Relaxed structures: I4/m Ti5Se4(100) on Fm-3m BaS(100)

3 cells of Ti5Se4(100) on 5 of BaS(100), with [001] along [01-3]; the film is strained by +4.6% and −3.4% in the plane and −1.2% along its normal. The learned potential PET-MAD placed the film on the substrate, for up to three pairs of terminations. DFT then relaxed up to 6 Å on each side of the interface, with the rest of the substrate held and the rest of the film rigid, and the same atoms of each slab alone.

The interface (30 Ba, 30 S, 36 Se and 45 Ti atoms), relaxed in r2SCAN+rVV10:
141
Lattice="4.517 9.034 0 -9.034 4.517 0 0 0 48" pbc="T T F"
Ba -2.255 2.259 7.327
S -9.032 4.519 7.333
S -4.515 4.519 7.333
S 0.002 4.519 7.333
Ba -6.772 6.776 7.327
Ba -2.255 6.776 7.327
Ba 2.262 6.776 7.327
S -4.515 9.036 7.333
S 0.002 9.036 7.333
Ba -2.255 11.293 7.327
S -2.257 2.264 10.459
Ba -9.03 4.521 10.467
Ba -4.513 4.521 10.467
Ba 0.004 4.521 10.467
S -6.774 6.781 10.459
S -2.257 6.781 10.459
S 2.26 6.781 10.459
Ba -4.513 9.038 10.467
Ba 0.004 9.038 10.467
S -2.257 11.298 10.459
S 0 0 13.676
Ba -2.259 2.259 13.676
S -4.517 4.517 13.676
S 0 4.517 13.676
Ba -6.775 6.776 13.676
Ba -2.259 6.776 13.676
Ba 2.259 6.776 13.676
S -4.517 9.034 13.676
S 0 9.034 13.676
Ba -2.258 11.293 13.676
Ba 0 0 16.87
S -2.259 2.259 16.87
Ba -4.517 4.517 16.87
Ba 0 4.517 16.87
S -6.775 6.776 16.87
S -2.259 6.776 16.87
S 2.259 6.776 16.87
Ba -4.517 9.034 16.87
Ba 0 9.034 16.87
S -2.258 11.293 16.87
S -4.55 4.544 20.027
Ba -6.793 6.758 20.026
Ba -2.22 6.774 20.009
Ba -2.283 11.29 20.043
S -0.002 0.032 20.116
Ba -2.26 2.265 20.076
S 0.046 4.472 20.146
Ba 2.246 6.779 20.109
S -4.558 8.985 20.09
S 0.004 9.058 20.076
S -2.164 6.779 23.01
Ba -4.433 4.533 23.144
S -2.408 11.362 23.076
S -2.262 2.277 23.19
S 2.224 6.726 23.231
Ba -4.453 9.04 23.232
Ba 4.388 9.001 23.325
Ba -0.041 9.071 23.272
Ba -0.028 4.544 23.379
S -6.842 6.62 24.033
Se -5.373 3.501 25.977
Se -3.813 6.466 25.955
Se -2.254 9.384 25.979
Ti -6.268 5.934 26.357
Ti -3.154 11.654 26.636
Ti -4.599 8.746 26.826
Ti -3.554 4.432 27.481
Ti -2.017 7.376 27.511
Ti -0.513 10.507 27.502
Se -8.207 4.887 27.755
Se -6.771 7.922 27.881
Se -5.219 10.949 27.928
Ti -5.902 3.749 28.548
Ti -4.403 6.725 28.554
Ti -2.853 9.746 28.569
Se -3.422 2.507 29.134
Se -1.931 5.486 29.145
Se -0.398 8.518 29.113
Ti -6.903 6.089 29.729
Ti -5.389 9.129 29.779
Ti -3.865 12.159 29.772
Ti -4.001 4.669 30.444
Ti -2.468 7.672 30.447
Ti -0.977 10.672 30.442
Se -0.065 2.696 30.666
Se 1.44 5.709 30.669
Se 2.949 8.726 30.667
Se -6.398 3.986 31.175
Se -4.911 7.001 31.167
Se -3.399 10.017 31.175
Ti -2.452 2.008 31.439
Ti -0.944 5.017 31.441
Ti 0.559 8.031 31.435
Ti -8.625 5.099 32.044
Ti -7.12 8.11 32.044
Ti -5.614 11.122 32.044
Se -2.982 4.153 32.751
Se -1.476 7.164 32.751
Se 0.03 10.176 32.751
Ti -0.589 2.96 33.308
Ti 0.917 5.971 33.308
Ti 2.422 8.983 33.308
Se -7.231 6.285 33.867
Se -5.725 9.297 33.867
Se -4.219 12.308 33.867
Ti -3.095 2.332 34.573
Ti -1.589 5.343 34.573
Ti -0.083 8.355 34.573
Ti -0.22 0.897 35.204
Ti 1.285 3.908 35.204
Ti 2.791 6.919 35.204
Se -5.339 3.453 35.392
Se -3.834 6.464 35.392
Se -2.328 9.476 35.392
Se -1.115 3.224 35.949
Se 0.391 6.236 35.949
Se 1.896 9.247 35.949
Ti -6.25 5.79 36.167
Ti -4.745 8.802 36.167
Ti -3.239 11.813 36.167
Ti -3.335 4.333 36.793
Ti -1.829 7.344 36.793
Ti -0.323 10.356 36.793
Se -8.294 4.93 37.532
Se -6.789 7.942 37.532
Se -5.283 10.953 37.532
Ti -5.852 3.709 38.015
Ti -4.347 6.72 38.015
Ti -2.841 9.732 38.015
Se -3.481 2.524 38.657
Se -1.975 5.535 38.657
Se -0.47 8.547 38.657
Ti -6.654 5.992 39.173
Ti -5.148 9.004 39.173
Ti -3.642 12.015 39.173
Ti -4.108 4.722 39.781
Ti -2.603 7.734 39.781
Ti -1.097 10.745 39.781
Se -6.358 3.964 40.712
Se -4.853 6.975 40.712
Se -3.347 9.986 40.712

The strained slab of I4/m Ti5Se4(100) alone (36 Se and 45 Ti atoms), relaxed in r2SCAN+rVV10:
81
Lattice="4.517 9.034 0 -9.034 4.517 0 0 0 28" pbc="T T F"
Se -5.37 3.467 6.608
Se -3.865 6.479 6.608
Se -2.358 9.49 6.608
Ti -6.152 5.74 7.467
Ti -4.645 8.752 7.467
Ti -3.14 11.762 7.467
Ti -3.537 4.432 8.134
Ti -2.031 7.443 8.134
Ti -0.524 10.455 8.134
Se -8.26 4.912 8.624
Se -6.754 7.924 8.624
Se -5.249 10.935 8.624
Ti -5.881 3.723 9.251
Ti -4.375 6.735 9.251
Ti -2.87 9.746 9.251
Se -3.426 2.495 9.779
Se -1.92 5.506 9.779
Se -0.414 8.518 9.779
Ti -6.914 6.122 10.496
Ti -5.408 9.133 10.496
Ti -3.903 12.145 10.496
Ti -3.989 4.659 11.109
Ti -2.483 7.67 11.108
Ti -0.977 10.681 11.108
Se -0.083 2.707 11.366
Se 1.423 5.718 11.366
Se 2.929 8.729 11.366
Se -6.408 3.987 11.871
Se -4.902 6.998 11.871
Se -3.397 10.009 11.871
Ti -2.474 2.018 12.116
Ti -0.968 5.029 12.116
Ti 0.538 8.041 12.116
Ti -8.639 5.104 12.736
Ti -7.133 8.116 12.736
Ti -5.628 11.127 12.736
Se -2.995 4.159 13.442
Se -1.49 7.17 13.442
Se 0.016 10.181 13.442
Ti -0.603 2.966 13.999
Ti 0.903 5.977 13.999
Ti 2.408 8.988 13.999
Se -7.244 6.291 14.559
Se -5.739 9.302 14.559
Se -4.233 12.314 14.559
Ti -3.108 2.337 15.264
Ti -1.603 5.349 15.264
Ti -0.097 8.36 15.264
Ti -0.234 0.902 15.896
Ti 1.271 3.914 15.896
Ti 2.777 6.925 15.896
Se -5.353 3.458 16.083
Se -3.848 6.47 16.083
Se -2.342 9.481 16.083
Se -1.129 3.23 16.64
Se 0.377 6.241 16.64
Se 1.882 9.253 16.64
Ti -6.264 5.796 16.858
Ti -4.758 8.807 16.858
Ti -3.253 11.819 16.858
Ti -3.349 4.339 17.484
Ti -1.843 7.35 17.484
Ti -0.337 10.361 17.484
Se -8.308 4.936 18.223
Se -6.803 7.947 18.223
Se -5.297 10.959 18.223
Ti -5.866 3.715 18.706
Ti -4.361 6.726 18.706
Ti -2.855 9.737 18.706
Se -3.495 2.53 19.348
Se -1.989 5.541 19.348
Se -0.484 8.553 19.348
Ti -6.668 5.998 19.864
Ti -5.162 9.009 19.864
Ti -3.656 12.021 19.864
Ti -4.122 4.728 20.472
Ti -2.617 7.739 20.472
Ti -1.111 10.751 20.472
Se -6.372 3.969 21.403
Se -4.867 6.981 21.403
Se -3.361 9.992 21.403
